Relaxed surfaces of RbCs5In2As2Bi2 (Cm)

Miller indices refer to the conventional cell with roughly a = 18.5 Å, b = 7.4 Å, c = 17.0 Å, beta = 117.3°. A slab's termination, or an adsorbate's site, needn't be the most stable one. Unless it was free, the lattice is the bulk crystal's, which may come from another functional.

A (100) slab (8 As, 8 Bi, 20 Cs, 8 In and 4 Rb atoms), relaxed in r2SCAN+rVV10 with the first 16 atoms held:
48
Lattice="7.4292 0 0 0 16.9654 0 0 0 30.6549" pbc="T T F"
As 0 2.773 12.618
As 0 11.049 12.556
Bi 3.715 5.882 12.949
Bi 3.715 14.135 12.904
Cs 3.715 2.256 13.931
Cs 3.715 10.5 13.894
Cs 0 14.259 14.194
Cs 0 5.994 14.263
Cs 0 1.567 16.404
Cs 0 10.199 16.392
Cs 3.715 14.765 16.678
Cs 3.715 6.47 16.761
Bi 3.715 1.439 17.685
Bi 3.715 10.097 17.715
As 0 15.297 18.007
As 0 7.008 18.078
Cs 3.715 14.139 8.248
Cs 3.715 5.861 8.267
Cs 0 10.538 8.421
Cs 0 2.268 8.506
Bi 0 14.142 9.43
Bi 0 5.847 9.457
As 3.715 2.747 9.936
As 3.715 11.02 9.874
In 1.846 4.239 11.243
In 5.583 4.239 11.243
Rb 1.85 8.477 11.205
Rb 5.58 8.477 11.205
In 1.847 12.517 11.187
In 5.582 12.517 11.187
Cs 1.853 16.962 11.23
Cs 5.577 16.962 11.23
In 1.848 8.482 19.435
In 5.581 8.482 19.435
Rb 1.845 12.722 19.377
Rb 5.584 12.722 19.377
In 1.845 16.758 19.391
In 5.584 16.758 19.391
Cs 1.855 4.237 19.451
Cs 5.574 4.237 19.451
As 3.715 15.256 20.693
As 3.715 6.998 20.756
Bi 0 1.388 21.177
Bi 0 10.121 21.193
Cs 0 6.544 22.173
Cs 0 14.748 22.16
Cs 3.715 1.374 22.361
Cs 3.715 10.147 22.378

A (010) slab (12 As, 12 Bi, 30 Cs, 12 In and 6 Rb atoms), relaxed in r2SCAN+rVV10 with the first 32 atoms held:
72
Lattice="16.9654 0 0 8.485 16.4048 0 0 0 27.5229" pbc="T T F"
In 12.933 0.028 11.904
Rb 16.959 0.023 11.902
In 8.492 8.175 11.903
Cs 12.715 8.177 11.903
In 17.175 8.231 11.905
Rb 21.201 8.225 11.906
In 12.734 16.377 11.905
Cs 16.958 16.379 11.905
Bi 2.63 1.7 13.761
Bi 11.288 1.731 13.761
Cs 6.257 2.654 13.761
Cs 14.927 2.738 13.761
Cs 10.471 5.485 13.761
Cs 19.192 5.522 13.761
Bi 6.845 6.467 13.761
Bi 15.558 6.512 13.761
As 9.962 9.54 13.761
As 18.638 9.611 13.761
Cs 6.771 11.226 13.761
Cs 15.403 11.214 13.761
Cs 10.976 13.356 13.761
Cs 19.676 13.425 13.761
As 14.197 15 13.761
As 22.886 15.062 13.761
In 12.933 0.028 15.619
Rb 16.959 0.023 15.621
In 8.492 8.175 15.62
Cs 12.715 8.177 15.62
In 17.175 8.231 15.618
Rb 21.201 8.225 15.616
In 12.734 16.377 15.618
Cs 16.958 16.379 15.618
Cs 12.64 7.977 7.656
Rb 16.896 0.216 7.79
In 8.855 8.249 8.447
In 21.675 16.335 8.468
Cs 19.153 10.487 9.452
Cs 14.713 13.971 9.658
Bi 15.425 9.74 9.916
Bi 10.987 14.894 9.938
Cs 10.887 2.894 10.041
Cs 6.491 5.245 9.995
Bi 6.889 9.759 9.974
Bi 19.82 14.729 10.008
Cs 2.546 3.01 10.099
Cs 15.424 5.345 10.089
As 14.436 1.55 10.16
As 10.037 6.635 10.192
As 18.641 6.667 10.33
Cs 23.563 13.539 10.332
As 5.75 1.571 10.391
Cs 10.667 11.109 10.351
As 5.75 1.571 17.131
As 18.641 6.667 17.193
Cs 10.667 11.109 17.172
Cs 23.563 13.539 17.191
As 10.037 6.635 17.33
As 14.436 1.55 17.363
Cs 2.546 3.01 17.424
Cs 15.424 5.345 17.434
Cs 10.887 2.894 17.482
Cs 6.491 5.245 17.528
Bi 6.889 9.759 17.549
Bi 19.82 14.729 17.515
Bi 15.425 9.74 17.607
Bi 10.987 14.894 17.585
Cs 14.713 13.971 17.865
Cs 19.153 10.487 18.071
In 8.855 8.249 19.076
In 21.675 16.335 19.055
Rb 16.896 0.216 19.733
Cs 12.64 7.977 19.867

A (100) slab (16 As, 16 Bi, 40 Cs, 16 In and 8 Rb atoms), relaxed in r2SCAN+rVV10 with the first 48 atoms held:
96
Lattice="14.8585 0 0 0 16.9654 0 0 0 32.8536" pbc="T T F"
Rb 1.855 4.249 13.389
Rb 5.574 4.249 13.389
Rb 9.284 4.249 13.389
Rb 13.003 4.249 13.389
In 1.857 8.275 13.384
In 5.572 8.275 13.384
In 9.286 8.275 13.384
In 13.002 8.275 13.384
Cs 1.859 12.735 13.437
Cs 5.571 12.735 13.437
Cs 9.288 12.735 13.437
Cs 13 12.735 13.437
In 1.858 16.959 13.44
In 5.571 16.959 13.44
In 9.287 16.959 13.44
In 13 16.959 13.44
As 3.715 6.807 14.755
As 11.144 6.807 14.755
As 3.715 15.496 14.817
As 11.144 15.496 14.817
Bi 0 1.64 15.148
Bi 7.429 1.64 15.148
Bi 0 9.892 15.103
Bi 7.429 9.892 15.103
Cs 0 6.258 16.093
Cs 7.429 6.258 16.093
Cs 0 14.979 16.13
Cs 7.429 14.979 16.13
Cs 3.715 10.017 16.392
Cs 11.144 10.017 16.392
Cs 3.715 1.751 16.461
Cs 11.144 1.751 16.461
Cs 3.715 5.956 18.591
Cs 11.144 5.956 18.591
Cs 3.715 14.29 18.603
Cs 11.144 14.29 18.603
Cs 0 10.523 18.876
Cs 7.429 10.523 18.876
Cs 0 2.228 18.96
Cs 7.429 2.228 18.96
Bi 0 5.855 19.914
Bi 7.429 5.855 19.914
Bi 0 14.162 19.884
Bi 7.429 14.162 19.884
As 3.715 11.054 20.206
As 11.144 11.054 20.206
As 3.715 2.765 20.277
As 11.144 2.765 20.277
Cs 0 7.159 8.588
Cs 0 14.947 8.601
Cs 7.429 1.662 10.467
Cs 7.429 9.982 10.468
Cs 4.045 6.27 10.636
Cs 10.814 6.27 10.636
Cs 0 1.878 10.665
Cs 4.03 14.987 10.704
Cs 10.828 14.987 10.704
Cs 0 10.372 10.885
Bi 3.71 1.592 11.632
Bi 11.149 1.592 11.632
Bi 3.701 9.877 11.586
Bi 11.157 9.877 11.586
As 0 6.817 11.993
As 7.429 6.795 12.017
As 0 15.485 12.048
As 7.429 15.473 12.089
In 1.876 4.221 21.649
In 12.983 4.221 21.649
Rb 1.892 8.489 21.602
Rb 12.967 8.489 21.602
In 1.871 12.479 21.602
In 12.988 12.479 21.602
In 5.575 12.555 21.61
In 9.284 12.555 21.61
Cs 1.87 0.023 21.692
Cs 12.989 0.023 21.692
In 5.579 4.277 21.658
In 9.28 4.277 21.658
Rb 5.61 8.422 21.708
Rb 9.249 8.422 21.708
Cs 5.596 16.889 21.798
Cs 9.263 16.889 21.798
As 0 2.744 22.924
As 7.429 2.765 22.894
As 0 10.984 22.851
As 7.429 11.063 22.851
Bi 3.666 14.084 23.329
Bi 11.192 14.084 23.329
Bi 3.685 5.855 23.36
Bi 11.174 5.855 23.36
Cs 3.999 2.38 24.514
Cs 10.859 2.38 24.514
Cs 4.07 10.575 24.502
Cs 10.788 10.575 24.502
Cs 0 5.868 24.592
Cs 0 14.004 24.613

A (100) slab (16 As, 16 Bi, 40 Cs, 16 In and 8 Rb atoms), relaxed in r2SCAN+rVV10 with the first 48 atoms held:
96
Lattice="14.8585 0 0 0 16.9654 0 0 0 32.8536" pbc="T T F"
Rb 1.855 4.249 13.389
Rb 5.574 4.249 13.389
Rb 9.284 4.249 13.389
Rb 13.003 4.249 13.389
In 1.857 8.275 13.384
In 5.572 8.275 13.384
In 9.286 8.275 13.384
In 13.002 8.275 13.384
Cs 1.859 12.735 13.437
Cs 5.571 12.735 13.437
Cs 9.288 12.735 13.437
Cs 13 12.735 13.437
In 1.858 16.959 13.44
In 5.571 16.959 13.44
In 9.287 16.959 13.44
In 13 16.959 13.44
As 3.715 6.807 14.755
As 11.144 6.807 14.755
As 3.715 15.496 14.817
As 11.144 15.496 14.817
Bi 0 1.64 15.148
Bi 7.429 1.64 15.148
Bi 0 9.892 15.103
Bi 7.429 9.892 15.103
Cs 0 6.258 16.093
Cs 7.429 6.258 16.093
Cs 0 14.979 16.13
Cs 7.429 14.979 16.13
Cs 3.715 10.017 16.392
Cs 11.144 10.017 16.392
Cs 3.715 1.751 16.461
Cs 11.144 1.751 16.461
Cs 3.715 5.956 18.591
Cs 11.144 5.956 18.591
Cs 3.715 14.29 18.603
Cs 11.144 14.29 18.603
Cs 0 10.523 18.876
Cs 7.429 10.523 18.876
Cs 0 2.228 18.96
Cs 7.429 2.228 18.96
Bi 0 5.855 19.914
Bi 7.429 5.855 19.914
Bi 0 14.162 19.884
Bi 7.429 14.162 19.884
As 3.715 11.054 20.206
As 11.144 11.054 20.206
As 3.715 2.765 20.277
As 11.144 2.765 20.277
Cs 0 7.03 8.557
Cs 0 14.946 8.593
Cs 7.429 1.663 10.466
Cs 7.429 9.98 10.465
Cs 4.046 6.274 10.626
Cs 10.813 6.274 10.626
Cs 0 1.877 10.653
Cs 4.032 14.988 10.7
Cs 10.827 14.988 10.7
Cs 0 10.339 10.856
Bi 3.711 1.592 11.636
Bi 11.147 1.592 11.636
Bi 3.704 9.879 11.593
Bi 11.154 9.879 11.593
As 0 6.818 11.993
As 7.429 6.795 12.018
As 0 15.488 12.048
As 7.429 15.474 12.09
Rb 1.889 8.492 21.616
Rb 12.969 8.492 21.616
In 1.874 12.481 21.605
In 12.984 12.481 21.605
In 5.575 12.556 21.613
In 9.283 12.556 21.613
Cs 1.871 0.02 21.688
Cs 12.988 0.02 21.688
In 1.877 4.216 21.65
In 12.982 4.216 21.65
In 5.579 4.276 21.659
In 9.279 4.276 21.659
Rb 5.606 8.422 21.709
Rb 9.252 8.422 21.709
Cs 5.595 16.89 21.787
Cs 9.263 16.89 21.787
As 0 2.738 22.921
As 7.429 2.766 22.9
As 0 10.99 22.851
As 7.429 11.065 22.857
Bi 3.665 14.086 23.333
Bi 11.193 14.086 23.333
Bi 3.681 5.85 23.362
Bi 11.177 5.85 23.362
Cs 4.031 2.376 24.52
Cs 10.827 2.376 24.52
Cs 4.115 10.593 24.531
Cs 10.743 10.593 24.531
Cs 0 5.841 24.618
Cs 0 14.009 24.615

A (001) slab (4 As, 4 Bi, 10 Cs, 4 In and 2 Rb atoms), relaxed in r2SCAN+rVV10 with the first 9 atoms held:
24
Lattice="7.4292 0 0 3.7146 9.2346 0 0 0 31.449" pbc="T T F"
Cs 7.429 9.179 12.654
As 7.429 1.37 12.792
As 3.715 3.811 14.061
Cs 7.429 4.748 15.163
Rb 1.855 1.423 15.705
Rb 5.574 1.423 15.705
Cs 3.715 6.828 16.579
Bi 7.429 7.956 17.277
Bi 7.429 1.786 18.831
Cs 5.292 5.6 8.381
Cs 7.478 1.789 9.242
Bi 3.711 2.568 9.883
Bi 7.442 5.483 11.386
Cs 3.629 6.742 12.009
In 1.873 3.267 12.135
In 5.559 3.278 12.118
In 9.279 8.756 19.44
Cs 3.732 2.988 19.452
In 5.578 8.727 19.522
Cs 7.775 5.483 20.067
As 3.699 6.908 20.249
As 7.448 9.172 21.426
Cs 7.063 0.762 22.449
Cs 5.649 6.745 23.076
